Relaxed structures: Ca(OH)2 on ZrS2

In the stack, the two sheets are strained by up to about 3% to share a cell.

The stack (Ca7H14O14S14Zr7), relaxed in r2SCAN+rVV10:
56
Lattice="9.6056 0 0 -4.8028 8.3187 0 0 0 23.3493" pbc="T T F"
S 4.116 0.79 6.977
S 0.687 1.983 6.976
S 6.866 3.168 6.977
S 3.428 4.361 6.976
S 0 5.545 6.979
S -3.429 6.733 6.975
S 2.741 7.922 6.976
Zr 9.603 0 8.431
Zr 6.171 1.186 8.441
Zr 2.747 2.385 8.441
Zr -0.686 3.563 8.447
Zr 5.495 4.749 8.438
Zr 2.055 5.94 8.446
Zr -1.37 7.133 8.442
S 2.052 0.406 9.891
S 8.226 1.578 9.903
S 4.806 2.773 9.914
S 1.373 3.959 9.916
S -2.054 5.153 9.907
S 4.124 6.33 9.891
S 0.686 7.529 9.915
H 5.799 0.963 12.153
H -0.371 2.153 12.161
H 3.055 3.34 12.153
H 6.482 4.525 12.159
H 0.31 5.716 12.151
H 3.737 6.911 12.174
H -2.432 8.086 12.175
O 5.8 0.963 13.116
O -0.37 2.153 13.124
O 3.054 3.339 13.117
O 6.479 4.523 13.123
O 0.307 5.714 13.115
O 3.737 6.913 13.137
O -2.431 8.085 13.138
Ca 3.741 1.359 14.246
Ca 7.172 2.545 14.245
Ca 0.996 3.736 14.244
Ca 4.425 4.925 14.247
Ca -1.748 6.109 14.246
Ca 1.68 7.3 14.245
Ca 0.312 0.171 14.25
O 7.856 0.567 15.371
O 1.682 1.756 15.371
O 5.113 2.942 15.37
O -1.062 4.13 15.37
O 2.368 5.319 15.37
O 5.799 6.506 15.372
O -0.375 7.696 15.37
H 7.857 0.566 16.334
H 1.682 1.755 16.334
H 5.113 2.943 16.333
H -1.063 4.131 16.333
H 2.368 5.319 16.334
H 5.799 6.507 16.335
H -0.376 7.696 16.333
